Tetragonal ScBi5Ga2O2 from first principles

ScBi5Ga2O2 was derived from Sc3GaO (Pm-3m; itself a constructed crystal) by replacing 83.3% of the Sc by Bi in an ordered pattern.

We optimised the atoms and lattice with plane-wave r2SCAN, keeping the symmetry. For comparison we relaxed it with the hybrid HSE06, PBEsol and the machine-learned potential MACE-MPA-0.

Computing times, on virtual CPUs of a shared AMD EPYC server
Method | k-points | One run
r2SCAN | 7×7×7 | 85 s on 1 CPU
PBEsol | 7×7×7 | 42 s on 1 CPU
HSE06 | 7×7×7 | 82 s on 12 CPUs
MACE-MPA-0 | n/a | under 1 s on 1 CPU
One run is the wall time to compute the 10-atom cell from scratch, at fixed geometry with those k-points, plus any analysis of its bands, orbitals and charges, which differs between methods.

A machine-learned potential finds that this structure, once disturbed, distorts and gains at least 179 meV per atom. HSE06 tends to make a metal's bands too wide and its moments too large, so a GGA is often nearer to measurement. The density of states is a broadened average over interpolated bands, and can be 20% or more from the value at the Fermi level itself.

Method | Formation energy (eV/atom) | Volume per atom (Å³) | Density of states within 0.4 eV of E_F (states/eV per atom)
r2SCAN | −0.321 | 24.09 | 0.51
HSE06 | −0.312 | 23.89 | 0.45
PBEsol | −0.404 | 23.40 | 0.53
MACE-MPA-0 | −0.432 | 25.33 | n/a

It has no band gap in r2SCAN, and the states at the Fermi level are mainly Bi p. It has none in HSE06 either.

At 0 K, r2SCAN finds it unstable, with imaginary vibration at the zone centre (down to 172i cm⁻¹).

Tetragonal, I4/mmm (No. 139), with a = 6.844 Å, c = 10.287 Å
O 4e (0, 0, 0.3101)
Bi 8f (1/4, 1/4, 1/4), 2a (0, 0, 0)
Sc 2b (0, 0, 1/2)
Ga 4c (0, 1/2, 0)